Relaxed structures from a DFT study of N at the coincidence interface of Ir(111) with Ti-terminated TiN(111)

They can include metastable forms and reference structures, such as a clean host or a free molecule. Learned potentials proposed many of the starting structures, and made any amorphous part.

A slab (Ir96N40Ti52, net moment 8 μB), relaxed in r2SCAN with the first 42 atoms held:
188
Lattice="10.8748 0 0 -5.4374 9.4178 0 0 0 33.45" pbc="T T F"
N 9.21 0.513 12.511
N 1.273 1.18 12.511
N 4.221 1.892 12.548
N 7.12 2.71 12.548
N -0.82 3.412 12.482
N 2.065 4.091 12.491
N 4.962 4.812 12.548
N -2.931 5.579 12.491
N -0.003 6.277 12.458
N 2.887 7.002 12.482
N 5.82 7.72 12.511
N -2.076 8.417 12.482
N 0.857 9.162 12.491
Ti 2.953 0.66 13.664
Ti 5.983 1.402 13.664
Ti 8.821 2.228 13.664
Ti 0.802 2.857 13.676
Ti 3.657 3.531 13.664
Ti 6.663 4.481 13.664
Ti -1.256 5.127 13.667
Ti 1.619 5.767 13.667
Ti 4.529 6.525 13.664
Ti -3.367 7.29 13.676
Ti -0.372 7.937 13.667
Ti 2.556 8.684 13.676
Ti 5.435 9.417 13.651
Ir -0.034 1.551 15.805
Ir -1.351 3.859 15.848
Ir -0.003 6.277 15.814
Ir 2.764 6.319 15.848
Ir 4.106 8.614 15.805
Ir -4.081 8.667 15.805
Ir -1.423 8.653 15.848
Ir 8.103 1.493 15.865
Ir 2.675 1.649 15.865
Ir 1.406 3.979 15.853
Ir -2.698 6.206 15.853
Ir 5.525 6.271 15.865
Ir 1.283 8.647 15.853
Ir 5.364 1.596 15.988
Ir 6.804 3.847 15.988
Ir 4.135 3.97 15.988
N 4.179 8.205 5.34
Ti 4.567 6.626 6.409
Ti 2.615 8.662 6.409
Ti 5.351 9.336 6.404
Ti 2.915 0.712 6.504
Ti 5.865 1.446 6.51
Ti 8.779 2.175 6.519
Ti 0.819 2.879 6.504
Ti 3.756 3.632 6.51
Ti 6.681 4.362 6.51
Ti -1.259 5.066 6.501
Ti 1.668 5.79 6.518
Ti -3.346 7.24 6.518
Ti -0.404 7.965 6.504
N 4.607 0.241 7.604
N 7.531 0.973 7.611
N -0.428 1.684 7.607
N 2.505 2.403 7.603
N 5.43 3.144 7.608
N 8.354 3.864 7.609
N 0.417 4.578 7.603
N 3.336 5.311 7.611
N 6.267 6.042 7.609
N -1.673 6.763 7.603
N 1.26 7.481 7.605
N -3.768 8.923 7.605
N 4.177 8.21 7.777
Ti 9.191 0.506 8.829
Ti 1.24 1.186 8.792
Ti 4.184 1.929 8.819
Ti 7.098 2.677 8.829
Ti -0.85 3.389 8.82
Ti 2.075 4.082 8.817
Ti 5.005 4.844 8.803
Ti -2.924 5.559 8.819
Ti -0.007 6.266 8.812
Ti 2.911 6.979 8.83
Ti 5.871 7.72 8.828
Ti -2.072 8.449 8.818
Ti 0.86 9.172 8.793
N 0 0 10.069
N 2.928 0.715 10.061
N 5.856 1.452 10.07
N 8.78 2.184 10.07
N 0.839 2.885 10.058
N 3.763 3.616 10.07
N 6.678 4.351 10.074
N -1.259 5.07 10.06
N 1.667 5.787 10.057
N 4.59 6.514 10.072
N -3.351 7.239 10.063
N -0.415 7.97 10.052
N 2.503 8.701 10.066
Ti 4.614 0.234 11.315
Ti 7.539 0.979 11.313
Ti -0.401 1.695 11.297
Ti 2.51 2.389 11.309
Ti 5.432 3.138 11.348
Ti 8.362 3.875 11.316
Ti 0.424 4.588 11.308
Ti 3.331 5.298 11.319
Ti 6.247 6.037 11.313
Ti -1.684 6.753 11.308
Ti 1.246 7.497 11.309
Ti 4.167 8.217 11.292
Ti -3.765 8.921 11.297
Ir 1.344 0.803 18.115
Ir 9.502 0.763 18.115
Ir 0.006 3.152 18.119
Ir -1.343 5.479 18.135
Ir 1.357 5.517 18.135
Ir -2.714 7.833 18.119
Ir -0.025 7.837 18.136
Ir 2.699 7.848 18.118
Ir 5.457 7.848 18.115
Ir 4.033 0.782 18.155
Ir 6.756 0.759 18.152
Ir 5.434 3.138 18.193
Ir 8.176 3.103 18.156
Ir 2.713 3.184 18.151
Ir 4.094 5.53 18.155
Ir 6.833 5.472 18.151
Ir 8.152 0 20.343
Ir -1.349 2.342 20.345
Ir 1.36 2.354 20.343
Ir 0.008 4.705 20.345
Ir -1.369 7.055 20.345
Ir 1.354 7.072 20.345
Ir 4.08 7.079 20.345
Ir 6.795 7.06 20.343
Ir -2.737 9.412 20.345
Ir 5.435 9.417 20.334
Ir 6.797 2.344 20.364
Ir 4.067 2.356 20.364
Ir -2.708 4.693 20.354
Ir 2.723 4.726 20.354
Ir 5.442 4.714 20.364
Ir -0.021 9.413 20.354
Ir -0.001 1.566 22.577
Ir 2.713 1.566 22.578
Ir 5.434 1.566 22.578
Ir 8.158 1.566 22.578
Ir -1.359 3.921 22.571
Ir 1.357 3.922 22.57
Ir 4.074 3.925 22.578
Ir 6.797 3.923 22.578
Ir -2.721 6.278 22.57
Ir -0.002 6.277 22.565
Ir 2.717 6.281 22.571
Ir 5.435 6.282 22.578
Ir -4.083 8.632 22.577
Ir -1.365 8.631 22.571
Ir 1.358 8.632 22.57
Ir 4.077 8.634 22.577
Ir 1.357 0.783 24.786
Ir 4.075 0.782 24.783
Ir 6.795 0.783 24.783
Ir 9.515 0.783 24.787
Ir 0 3.138 24.783
Ir 2.716 3.139 24.782
Ir 5.436 3.138 24.784
Ir 8.157 3.137 24.783
Ir -1.359 5.491 24.78
Ir 1.357 5.495 24.779
Ir 4.076 5.495 24.783
Ir 6.796 5.493 24.782
Ir -2.721 7.845 24.782
Ir -0.004 7.846 24.779
Ir 2.715 7.849 24.783
Ir 5.435 7.848 24.787
Ir 8.154 0.001 26.956
Ir -1.359 2.354 26.956
Ir 1.361 2.353 26.956
Ir 4.077 2.353 26.954
Ir 6.795 2.354 26.954
Ir 0.001 4.707 26.953
Ir 2.718 4.708 26.953
Ir 5.436 4.707 26.954
Ir 8.156 4.706 26.953
Ir -1.361 7.06 26.952
Ir 1.358 7.063 26.952
Ir 4.076 7.063 26.956
Ir 6.794 7.06 26.956
Ir -2.72 9.415 26.956
Ir -0.003 9.417 26.953
Ir 5.436 9.417 26.958

A slab (Ir96N40Ti52, net moment 8.3 μB), relaxed in r2SCAN with the first 42 atoms held:
188
Lattice="10.8748 0 0 -5.4374 9.4178 0 0 0 33.45" pbc="T T F"
N 9.21 0.513 12.511
N 1.273 1.18 12.511
N 4.221 1.892 12.548
N 7.12 2.71 12.548
N -0.82 3.412 12.482
N 2.065 4.091 12.491
N 4.962 4.812 12.548
N -2.931 5.579 12.491
N -0.003 6.277 12.458
N 2.887 7.002 12.482
N 5.82 7.72 12.511
N -2.076 8.417 12.482
N 0.857 9.162 12.491
Ti 2.953 0.66 13.664
Ti 5.983 1.402 13.664
Ti 8.821 2.228 13.664
Ti 0.802 2.857 13.676
Ti 3.657 3.531 13.664
Ti 6.663 4.481 13.664
Ti -1.256 5.127 13.667
Ti 1.619 5.767 13.667
Ti 4.529 6.525 13.664
Ti -3.367 7.29 13.676
Ti -0.372 7.937 13.667
Ti 2.556 8.684 13.676
Ti 5.435 9.417 13.651
Ir -0.034 1.551 15.805
Ir -1.351 3.859 15.848
Ir -0.003 6.277 15.814
Ir 2.764 6.319 15.848
Ir 4.106 8.614 15.805
Ir -4.081 8.667 15.805
Ir -1.423 8.653 15.848
Ir 8.103 1.493 15.865
Ir 2.675 1.649 15.865
Ir 1.406 3.979 15.853
Ir -2.698 6.206 15.853
Ir 5.525 6.271 15.865
Ir 1.283 8.647 15.853
Ir 5.364 1.596 15.988
Ir 6.804 3.847 15.988
Ir 4.135 3.97 15.988
Ti 2.924 0.724 6.503
Ti 5.852 1.449 6.509
Ti 8.779 2.172 6.503
Ti 0.834 2.896 6.502
Ti 3.762 3.62 6.509
Ti 6.687 4.344 6.509
Ti -1.259 5.067 6.503
Ti 1.672 5.795 6.503
Ti 4.598 6.518 6.503
Ti -3.351 7.243 6.502
Ti -0.423 7.969 6.503
Ti 2.506 8.693 6.502
Ti 5.434 9.417 6.5
N 4.599 0.241 7.615
N 7.526 0.969 7.615
N -0.419 1.69 7.61
N 2.51 2.411 7.615
N 5.434 3.138 7.619
N 8.361 3.863 7.615
N 0.416 4.585 7.61
N 3.344 5.31 7.615
N 6.267 6.034 7.615
N -1.678 6.76 7.61
N 1.252 7.486 7.61
N 4.178 8.21 7.61
N -3.768 8.931 7.61
Ti 9.199 0.485 8.817
Ti 1.255 1.204 8.817
Ti 4.185 1.93 8.829
Ti 7.106 2.66 8.829
Ti -0.842 3.381 8.82
Ti 2.087 4.098 8.818
Ti 5.013 4.824 8.829
Ti -2.935 5.556 8.818
Ti -0.003 6.277 8.812
Ti 2.925 6.998 8.82
Ti 5.85 7.725 8.817
Ti -2.091 8.452 8.82
Ti 0.839 9.177 8.818
N 2.929 0.716 10.066
N 5.856 1.452 10.076
N 8.784 2.179 10.066
N 0.84 2.892 10.06
N 3.763 3.615 10.076
N 6.683 4.346 10.076
N -1.259 5.07 10.054
N 1.67 5.793 10.055
N 4.589 6.518 10.066
N -3.356 7.239 10.06
N -0.421 7.968 10.054
N 2.506 8.7 10.06
N 5.434 9.416 10.063
Ti 4.613 0.233 11.319
Ti 7.543 0.977 11.312
Ti -0.409 1.695 11.296
Ti 2.509 2.392 11.312
Ti 8.36 3.879 11.319
Ti 0.423 4.585 11.309
Ti 3.329 5.301 11.319
Ti 6.251 6.044 11.312
Ti -1.681 6.753 11.309
Ti 1.249 7.492 11.309
Ti 4.168 8.217 11.296
Ti -3.768 8.919 11.296
Ti 5.434 3.138 11.352
Ir 1.343 0.803 18.113
Ir 9.503 0.763 18.114
Ir 0.006 3.152 18.119
Ir -1.341 5.48 18.138
Ir 1.356 5.518 18.138
Ir -2.714 7.833 18.119
Ir -0.025 7.836 18.138
Ir 2.699 7.848 18.119
Ir 5.457 7.849 18.113
Ir 4.033 0.783 18.156
Ir 6.756 0.759 18.152
Ir 5.435 3.138 18.191
Ir 8.175 3.103 18.156
Ir 2.713 3.183 18.151
Ir 4.094 5.529 18.156
Ir 6.834 5.472 18.151
Ir 8.152 0.001 20.342
Ir -1.35 2.341 20.344
Ir 1.36 2.353 20.342
Ir 0.008 4.703 20.348
Ir -1.371 7.056 20.347
Ir 1.356 7.073 20.347
Ir 4.081 7.078 20.344
Ir 6.794 7.061 20.342
Ir -2.738 9.413 20.345
Ir 5.435 9.417 20.333
Ir 6.797 2.344 20.363
Ir 4.068 2.357 20.363
Ir 2.726 4.724 20.353
Ir 5.442 4.714 20.362
Ir 8.164 4.692 20.354
Ir -0.021 9.416 20.354
Ir -0.002 1.567 22.577
Ir 2.712 1.566 22.578
Ir 5.435 1.559 22.574
Ir 8.158 1.565 22.577
Ir -1.356 3.92 22.571
Ir 1.354 3.921 22.57
Ir 4.068 3.928 22.574
Ir 6.803 3.926 22.574
Ir -2.721 6.281 22.57
Ir -0.002 6.277 22.576
Ir 2.717 6.283 22.571
Ir 5.435 6.282 22.577
Ir -4.082 8.632 22.578
Ir -1.367 8.629 22.57
Ir 1.36 8.63 22.57
Ir 4.077 8.633 22.577
Ir 5.436 3.138 24.735
Ir 1.359 0.784 24.78
Ir 4.084 0.794 24.792
Ir 6.786 0.794 24.791
Ir 9.513 0.784 24.78
Ir 0 3.135 24.783
Ir 2.73 3.14 24.791
Ir 8.142 3.137 24.792
Ir -1.361 5.49 24.768
Ir 1.359 5.493 24.767
Ir 4.083 5.481 24.792
Ir 6.79 5.48 24.791
Ir -2.724 7.847 24.783
Ir -0.005 7.848 24.767
Ir 5.435 7.845 24.78
Ir 2.719 7.85 24.782
Ir -2.668 4.735 26.945
Ir 0 4.707 26.947
Ir 2.665 4.74 26.945
Ir -1.363 7.061 26.947
Ir 1.357 7.065 26.946
Ir -0.001 9.357 26.945
Ir -1.356 2.348 26.956
Ir 4.02 2.322 27.03
Ir 6.852 2.319 27.032
Ir 1.357 2.351 26.958
Ir 5.437 4.774 27.032
Ir 4.077 7.068 26.957
Ir 6.792 7.066 26.957
Ir -5.437 9.416 26.955
Ir -2.724 9.416 26.956
Ir 2.723 9.417 26.957
N 5.435 3.139 28.075
